Relaxed surfaces of BiMo3Te3 (Imma)

Miller indices refer to the conventional cell with roughly a = 11.9 Å, b = 4.5 Å, c = 14.1 Å. A slab's termination, or an adsorbate's site, needn't be the most stable one. Unless it was free, the lattice is the bulk crystal's, which may come from another functional.

A (001) slab (4 Bi, 12 Mo and 12 Te atoms), relaxed in r2SCAN+rVV10:
28
Lattice="4.5426 0 0 0 11.8538 0 0 0 28.248" pbc="T T F"
Te 1.136 0 7.334
Te 3.407 2.843 8.888
Te 3.407 9.011 8.888
Mo 3.407 0 9.054
Bi 3.407 5.927 9.456
Mo 1.136 1.353 9.787
Mo 1.136 10.501 9.787
Mo 3.407 1.357 11.291
Mo 3.407 10.497 11.291
Bi 1.136 5.927 11.517
Mo 1.136 0 12.019
Te 1.136 2.855 12.179
Te 1.136 8.999 12.179
Te 3.407 0 13.762
Te 3.407 5.927 14.486
Te 1.136 3.072 16.069
Te 1.136 8.782 16.069
Mo 1.136 5.927 16.229
Bi 1.136 0 16.731
Mo 3.407 4.57 16.957
Mo 3.407 7.284 16.957
Mo 1.136 4.574 18.461
Mo 1.136 7.28 18.461
Bi 3.407 0 18.792
Mo 3.407 5.927 19.194
Te 3.407 3.084 19.36
Te 3.407 8.77 19.36
Te 1.136 5.927 20.914

A (103) slab (6 Bi, 18 Mo and 18 Te atoms), relaxed in r2SCAN+rVV10 with the first 23 atoms held:
42
Lattice="4.5426 0 0 2.2713 19.1947 0 0 0 29.6815" pbc="T T F"
Mo 3.407 10.007 11.688
Bi 3.407 5.101 11.755
Mo 5.678 11.538 11.85
Te 3.407 17.982 11.963
Te 3.407 2.021 12.345
Te 1.136 8.96 13.079
Te 3.407 12.193 13.461
Mo 5.678 18.637 13.573
Mo 1.136 0.974 13.735
Bi 1.136 5.879 13.668
Te 5.678 15.933 14.493
Mo 3.407 17.653 14.758
Mo 3.407 1.541 15.131
Te 1.136 3.262 15.396
Bi 5.678 13.315 16.221
Mo 5.678 18.221 16.154
Mo 1.136 0.558 16.316
Te 3.407 7.002 16.428
Te 5.678 10.235 16.81
Te 3.407 17.174 17.544
Te 3.407 1.212 17.926
Mo 1.136 7.656 18.039
Bi 3.407 14.093 18.134
Bi 3.407 16.083 7.363
Te 5.678 9.835 7.527
Te 3.407 13.066 7.895
Mo 3.407 10.462 9.142
Bi 5.678 16.862 9.173
Mo 5.678 12.01 9.285
Te 3.407 7.735 10.019
Mo 1.136 9.461 10.303
Mo 3.407 12.575 10.679
Te 5.678 14.296 10.939
Mo 3.407 9.198 18.216
Te 1.136 5.023 18.989
Mo 3.407 6.714 19.219
Mo 5.678 9.77 19.602
Te 3.407 11.502 19.855
Mo 1.136 7.297 20.633
Mo 3.407 8.785 20.836
Te 3.407 6.247 21.974
Te 1.136 9.485 22.39

A (102) slab (8 Bi, 24 Mo and 24 Te atoms), relaxed in r2SCAN+rVV10 with the first 32 atoms held:
56
Lattice="4.5426 0 0 0 27.7702 0 0 0 30.698" pbc="T T F"
Te 1.136 26.094 11.597
Bi 1.136 5.598 12.14
Mo 3.407 19.716 12.522
Mo 1.136 18.178 12.608
Mo 1.136 0.767 12.995
Mo 3.407 26.999 13.081
Bi 1.136 13.347 13.463
Te 1.136 20.621 14.006
Te 3.407 17.368 14.149
Mo 3.407 1.551 14.281
Te 1.136 3.292 14.265
Te 3.407 24.478 14.424
Mo 1.136 26.219 14.408
Te 1.136 10.402 14.54
Te 3.407 7.149 14.683
Bi 3.407 14.423 15.226
Mo 1.136 0.771 15.608
Mo 3.407 27.003 15.694
Mo 3.407 9.592 16.081
Mo 1.136 8.054 16.167
Bi 3.407 22.173 16.549
Te 3.407 1.676 17.092
Te 1.136 26.193 17.235
Mo 1.136 10.376 17.367
Te 3.407 12.117 17.352
Te 1.136 5.533 17.51
Mo 3.407 7.274 17.495
Te 3.407 19.227 17.627
Te 1.136 15.974 17.77
Bi 1.136 23.248 18.312
Mo 3.407 9.596 18.695
Mo 1.136 8.059 18.781
Bi 1.136 23.465 7.36
Te 1.136 20.578 8.367
Te 3.407 17.332 8.52
Bi 3.407 24.525 9.026
Mo 3.407 19.76 9.911
Mo 1.136 18.204 10.012
Bi 3.407 4.513 10.48
Mo 1.136 20.541 11.196
Te 3.407 22.286 11.176
Te 1.136 15.673 11.315
Mo 3.407 17.416 11.323
Te 3.407 1.596 11.44
Mo 1.136 18.406 19.179
Mo 3.407 16.832 19.257
Te 1.136 10.518 20.157
Te 3.407 7.288 20.282
Te 1.136 20.94 20.426
Mo 3.407 19.186 20.454
Te 3.407 14.395 20.618
Mo 1.136 16.107 20.572
Mo 1.136 18.412 21.831
Mo 3.407 16.912 21.872
Te 3.407 19.355 23.252
Te 1.136 16.091 23.365

A (101) slab (4 Bi, 12 Mo and 12 Te atoms), relaxed in r2SCAN+rVV10 with the first 14 atoms held:
28
Lattice="4.5426 0 0 2.2713 9.3494 0 0 0 32.2352" pbc="T T F"
Te 5.678 6.268 11.701
Mo 5.678 9.071 12.067
Te 3.407 2.489 12.58
Te 3.407 8.815 13.788
Bi 5.678 4.793 14.468
Bi 3.407 6.391 15.778
Te 1.136 2.369 16.458
Te 5.678 8.695 17.666
Mo 3.407 2.113 18.179
Te 3.407 4.916 18.545
Mo 1.136 0.69 18.768
Mo 1.136 3.278 19.134
Mo 3.407 0.392 20.279
Mo 3.407 2.98 20.645
Te 3.407 0.507 7.341
Te 3.407 6.807 8.538
Mo 1.136 0.23 9.024
Te 1.136 3.023 9.368
Mo 5.678 8.181 9.559
Mo 3.407 1.423 9.984
Mo 3.407 7.907 11.116
Mo 1.136 1.18 11.463
Te 3.407 8.101 20.891
Mo 1.136 1.555 21.242
Te 1.136 4.329 21.736
Te 3.407 1.298 22.97
Bi 3.407 6.678 23.685
Bi 5.678 8.23 24.894
